Relaxed structures from a DFT study of these cases:
- solid Co(tmeda)(hfac)2; molecular crystal, 4 formula units per primitive cell
- gaseous Co(tmeda)(hfac)2; 4 formula units per primitive cell

They can include metastable forms, forms that only their symmetry keeps from distorting, and reference structures, such as a clean host or a free molecule. Many lattices were held, and may come from another functional.

The crystal (CoC16H18N2O4F12, net moment 12 μB), relaxed in rev-vdW-DF2 with the lattice free:
{"group": "P2_1/c", "cell": {"a": 12.969, "b": 10.277, "c": 17.994, "beta": 114.89}, "sites": [["C", "4e", 0.0363, 0.1106, 0.6844], ["C", "4e", 0.0537, 0.2102, 0.98], ["C", "4e", 0.0868, 0.5998, 0.2462], ["C", "4e", 0.1225, 0.123, 0.9481], ["C", "4e", 0.1739, 0.0111, 0.9929], ["C", "4e", 0.2051, 0.0038, 0.6867], ["C", "4e", 0.2351, 0.5051, 0.7605], ["C", "4e", 0.2382, 0.573, 0.4678], ["C", "4e", 0.2594, 0.1076, 0.3215], ["C", "4e", 0.2747, 0.7049, 0.5117], ["C", "4e", 0.3109, 0.0799, 0.4055], ["C", "4e", 0.3218, 0.5477, 0.2437], ["C", "4e", 0.3515, 0.1789, 0.4644], ["C", "4e", 0.3961, 0.1412, 0.5552], ["C", "4e", 0.4307, 0.1544, 0.7856], ["C", "4e", 0.4736, 0.5226, 0.3808], ["Co", "4e", 0.2484, 0.1114, 0.8468], ["F", "4e", 0.0567, 0.1698, 0.0529], ["F", "4e", 0.058, 0.7148, 0.5748], ["F", "4e", 0.0933, 0.1647, 0.4904], ["F", "4e", 0.1284, 0.002, 0.1991], ["F", "4e", 0.1937, 0.7027, 0.9724], ["F", "4e", 0.2463, 0.6248, 0.7958], ["F", "4e", 0.2898, 0.7021, 0.5913], ["F", "4e", 0.3094, 0.5005, 0.7244], ["F", "4e", 0.3466, 0.2181, 0.593], ["F", "4e", 0.3734, 0.7478, 0.5107], ["F", "4e", 0.3743, 0.0152, 0.5675], ["F", "4e", 0.4891, 0.6583, 0.9042], ["H", "4e", 0.0139, 0.6267, 0.78], ["H", "4e", 0.0186, 0.5651, 0.8749], ["H", "4e", 0.0258, 0.642, 0.1877], ["H", "4e", 0.0424, 0.5814, 0.2854], ["H", "4e", 0.0677, 0.2044, 0.6735], ["H", "4e", 0.1554, 0.6695, 0.2773], ["H", "4e", 0.1613, 0.513, 0.5474], ["H", "4e", 0.1634, 0.5641, 0.1348], ["H", "4e", 0.2131, 0.0983, 0.6607], ["H", "4e", 0.3138, 0.6411, 0.2708], ["H", "4e", 0.3206, 0.5211, 0.9254], ["H", "4e", 0.3651, 0.2051, 0.7337], ["H", "4e", 0.3734, 0.5656, 0.2088], ["H", "4e", 0.4397, 0.6071, 0.4001], ["H", "4e", 0.4591, 0.0545, 0.1378], ["H", "4e", 0.4686, 0.2235, 0.8367], ["H", "4e", 0.4898, 0.5449, 0.5673], ["H", "4e", 0.4979, 0.1191, 0.768], ["N", "4e", 0.1332, 0.0246, 0.7318], ["N", "4e", 0.381, 0.0442, 0.8123], ["O", "4e", 0.1239, 0.1637, 0.8817], ["O", "4e", 0.2316, 0.2181, 0.287], ["O", "4e", 0.2671, 0.557, 0.4092], ["O", "4e", 0.3566, 0.1998, 0.9525]]}

A free molecule (16 C, 1 Co, 12 F, 18 H, 2 N and 4 O atoms, net moment 3 μB), relaxed in rev-vdW-DF2:
53
pbc="F F F"
H -2.156 -3.512 1.032
H -0.219 1.948 3.768
H -0.012 3.627 -2.111
H 1.176 2.901 -0.97
H -0.5 3.164 -0.446
H -1.972 0.579 -2.541
H -1.806 2.312 -3.009
H -2.293 1.853 -1.34
H 2.886 -1.463 0.142
H 3.257 0.267 -0.056
H 3.907 -0.929 -1.238
H 2.419 -2.042 -2.754
H 0.652 -1.697 -2.727
H 1.401 -2.571 -1.374
H 0.756 1.895 -3.618
H 0.098 0.259 -3.383
H 2.477 1.436 -1.822
H 2.62 0.328 -3.206
F -0.194 -2.105 3.808
F 1.08 -3.585 2.798
F -1.062 -3.986 3.075
F -3.727 -3.578 -0.743
F -3.791 -1.652 -1.798
F -2.494 -3.266 -2.535
F 2.668 3.38 2.184
F 3.34 1.355 2.709
F 2.067 2.485 4.099
F -3.167 -0.108 2.987
F -3.593 1.93 2.283
F -2.526 1.623 4.178
O 0.427 -1.399 1.176
O -1.171 -1.171 -1.14
O 1.302 1.258 0.875
O -1.468 0.714 0.927
C -1.517 -2.711 0.67
C -0.171 1.6 2.74
C -0.419 -2.309 1.446
C -1.799 -2.12 -0.566
C 1.056 1.631 2.068
C -1.343 1.149 2.116
C -0.156 -3.01 2.789
C -2.968 -2.662 -1.402
C 2.284 2.212 2.784
C -2.661 1.155 2.906
C 0.132 2.886 -1.301
C -1.666 1.573 -2.197
C 3.047 -0.664 -0.594
C 1.557 -1.774 -2.113
C 0.617 1.085 -2.874
C 1.97 0.618 -2.356
N -0.253 1.537 -1.764
N 1.82 -0.505 -1.403
Co 0.09 0.059 -0.182

A free molecule (16 C, 1 Co, 12 F, 18 H, 2 N and 4 O atoms, net moment 3 μB), relaxed in rev-vdW-DF2:
53
pbc="F F F"
H -2.125 -3.529 1.023
H -0.249 1.933 3.771
H -0.035 3.633 -2.101
H 1.156 2.912 -0.959
H -0.524 3.16 -0.439
H -1.97 0.571 -2.546
H -1.816 2.307 -3.009
H -2.304 1.839 -1.342
H 3.918 -0.894 -1.235
H 2.898 -1.44 0.143
H 3.256 0.294 -0.051
H 2.44 -2.016 -2.755
H 0.671 -1.684 -2.73
H 1.424 -2.555 -1.377
H 0.75 1.911 -3.613
H 0.104 0.27 -3.384
H 2.471 1.461 -1.815
H 2.625 0.358 -3.202
F -1.019 -4.01 3.056
F -0.146 -2.136 3.8
F 1.119 -3.601 2.759
F -3.683 -3.623 -0.758
F -3.82 -1.652 -1.719
F -2.512 -3.199 -2.57
F 2.703 3.327 2.186
F 3.292 1.297 2.785
F 2.023 2.507 4.109
F -3.606 1.93 2.26
F -2.557 1.606 4.164
F -3.202 -0.115 2.959
O 0.441 -1.397 1.171
O -1.161 -1.177 -1.144
O 1.291 1.264 0.882
O -1.476 0.701 0.92
C -1.493 -2.722 0.663
C -0.193 1.589 2.742
C -0.396 -2.317 1.437
C -1.784 -2.129 -0.57
C 1.037 1.627 2.078
C -1.36 1.136 2.109
C -0.118 -3.028 2.771
C -2.964 -2.661 -1.396
C 2.264 2.19 2.808
C -2.685 1.144 2.889
C 0.112 2.89 -1.293
C -1.673 1.566 -2.198
C 3.054 -0.638 -0.591
C 1.575 -1.755 -2.115
C 0.616 1.098 -2.871
C 1.971 0.641 -2.352
N -0.261 1.54 -1.762
N 1.828 -0.486 -1.402
Co 0.091 0.061 -0.183
